Relaxed crystal structures

Sr2NF (R-3m), relaxed in r2SCAN:
{"group": "R-3m", "cell": {"a": 3.772, "c": 18.344}, "sites": [["N", "3a", 0, 0, 0], ["F", "3b", 0, 0, 0.5], ["Sr", "6c", 0, 0, 0.2589]]}

Sr3ONF (Imm2), relaxed in r2SCAN:
{"group": "Imm2", "cell": {"a": 3.722, "b": 5.238, "c": 11.207}, "sites": [["N", "2a", 0, 0, 0], ["O", "2a", 0, 0, 0.3306], ["F", "2a", 0, 0, 0.664], ["Sr", "2b", 0, 0.5, 0.9836], ["Sr", "2b", 0, 0.5, 0.3459], ["Sr", "2b", 0, 0.5, 0.6606]]}

Sr2CaONF (Imm2), relaxed in r2SCAN:
{"group": "Imm2", "cell": {"a": 3.594, "b": 5.191, "c": 10.889}, "sites": [["N", "2a", 0, 0, 0], ["O", "2a", 0, 0, 0.3143], ["F", "2a", 0, 0, 0.6566], ["Sr", "2b", 0, 0.5, 0.9779], ["Sr", "2b", 0, 0.5, 0.3352], ["Ca", "2b", 0, 0.5, 0.6501]]}

KSr2NF2 (P-3m1), relaxed in r2SCAN:
{"group": "P-3m1", "cell": {"a": 3.767, "c": 9.194}, "sites": [["N", "1a", 0, 0, 0], ["Sr", "2d", "1/3", "2/3", 0.1488], ["F", "2d", "1/3", "2/3", 0.6664], ["K", "1b", 0, 0, 0.5]]}

KSrCaNF2 (P3m1), relaxed in r2SCAN:
{"group": "P3m1", "cell": {"a": 3.657, "c": 9.084}, "sites": [["N", "1a", 0, 0, 0], ["Sr", "1b", "1/3", "2/3", 0.1545], ["F", "1c", "2/3", "1/3", 0.3441], ["K", "1a", 0, 0, 0.5197], ["F", "1b", "1/3", "2/3", 0.6907], ["Ca", "1c", "2/3", "1/3", 0.8668]]}

NaSrCaNF2 (P3m1), relaxed in r2SCAN:
{"group": "P3m1", "cell": {"a": 3.578, "c": 8.444}, "sites": [["N", "1a", 0, 0, 0], ["Sr", "1b", "1/3", "2/3", 0.1684], ["F", "1c", "2/3", "1/3", 0.3756], ["Na", "1a", 0, 0, 0.5229], ["F", "1b", "1/3", "2/3", 0.665], ["Ca", "1c", "2/3", "1/3", 0.8548]]}

RbSrCaNF2 (P3m1), relaxed in r2SCAN:
{"group": "P3m1", "cell": {"a": 3.687, "c": 9.415}, "sites": [["N", "1a", 0, 0, 0], ["Sr", "1b", "1/3", "2/3", 0.1485], ["F", "1c", "2/3", "1/3", 0.3298], ["Rb", "1a", 0, 0, 0.5185], ["F", "1b", "1/3", "2/3", 0.7023], ["Ca", "1c", "2/3", "1/3", 0.8722]]}

KSrCaNF2 (P-3m1), relaxed in r2SCAN:
{"group": "P-3m1", "cell": {"a": 3.656, "c": 18.173}, "sites": [["N", "1a", 0, 0, 0], ["N", "1b", 0, 0, 0.5], ["Sr", "2d", "1/3", "2/3", 0.0767], ["F", "2d", "1/3", "2/3", 0.8276], ["K", "2c", 0, 0, 0.2591], ["F", "2d", "1/3", "2/3", 0.3457], ["Ca", "2d", "1/3", "2/3", 0.5671]]}

KSr2NClF (P3m1), relaxed in r2SCAN:
{"group": "P3m1", "cell": {"a": 3.868, "c": 10.077}, "sites": [["N", "1a", 0, 0, 0], ["Sr", "1b", "1/3", "2/3", 0.1328], ["F", "1c", "2/3", "1/3", 0.3], ["K", "1a", 0, 0, 0.4464], ["Cl", "1b", "1/3", "2/3", 0.6507], ["Sr", "1c", "2/3", "1/3", 0.8659]]}

KSr2NClF (P3m1), relaxed in HSEsol:
{"group": "P3m1", "cell": {"a": 3.825, "c": 10.002}, "sites": [["N", "1a", 0, 0, 0], ["Sr", "1b", "1/3", "2/3", 0.1322], ["F", "1c", "2/3", "1/3", 0.3006], ["K", "1a", 0, 0, 0.4473], ["Cl", "1b", "1/3", "2/3", 0.6518], ["Sr", "1c", "2/3", "1/3", 0.8661]]}

KSrCaNClF (P3m1), relaxed in r2SCAN:
{"group": "P3m1", "cell": {"a": 3.761, "c": 9.927}, "sites": [["N", "1a", 0, 0, 0], ["Sr", "1b", "1/3", "2/3", 0.1377], ["F", "1c", "2/3", "1/3", 0.3103], ["K", "1a", 0, 0, 0.4643], ["Cl", "1b", "1/3", "2/3", 0.6753], ["Ca", "1c", "2/3", "1/3", 0.8787]]}

KSr2Ca2N2ClF2 (R3m), relaxed in r2SCAN:
{"group": "R3m", "cell": {"a": 3.708, "c": 47.632}, "sites": [["N", "3a", 0, 0, 0], ["Sr", "3a", 0, 0, 0.6957], ["F", "3a", 0, 0, 0.3985], ["K", "3a", 0, 0, 0.098], ["Cl", "3a", 0, 0, 0.8088], ["Ca", "3a", 0, 0, 0.5183], ["N", "3a", 0, 0, 0.2103], ["Sr", "3a", 0, 0, 0.9061], ["F", "3a", 0, 0, 0.6085], ["Ca", "3a", 0, 0, 0.308]]}

KSrCaNF2 (P21/m), relaxed in r2SCAN:
{"group": "P2_1/m", "cell": {"a": 6.351, "b": 3.659, "c": 9.086, "beta": 89.93}, "sites": [["N", "2e", 0.7401, 0.25, 0.0022], ["Sr", "2e", 0.0836, 0.25, 0.1512], ["Ca", "2e", 0.4183, 0.25, 0.8642], ["F", "2e", 0.4241, 0.25, 0.3233], ["F", "2e", 0.0902, 0.25, 0.6693], ["K", "2e", 0.7445, 0.25, 0.5006]]}

KSrCaNF2 (R3m), relaxed in r2SCAN:
{"group": "R3m", "cell": {"a": 3.748, "c": 28.189}, "sites": [["N", "3a", 0, 0, 0], ["Sr", "3a", 0, 0, 0.3849], ["F", "3a", 0, 0, 0.7726], ["K", "3a", 0, 0, 0.168], ["F", "3a", 0, 0, 0.5478], ["Ca", "3a", 0, 0, 0.6273]]}
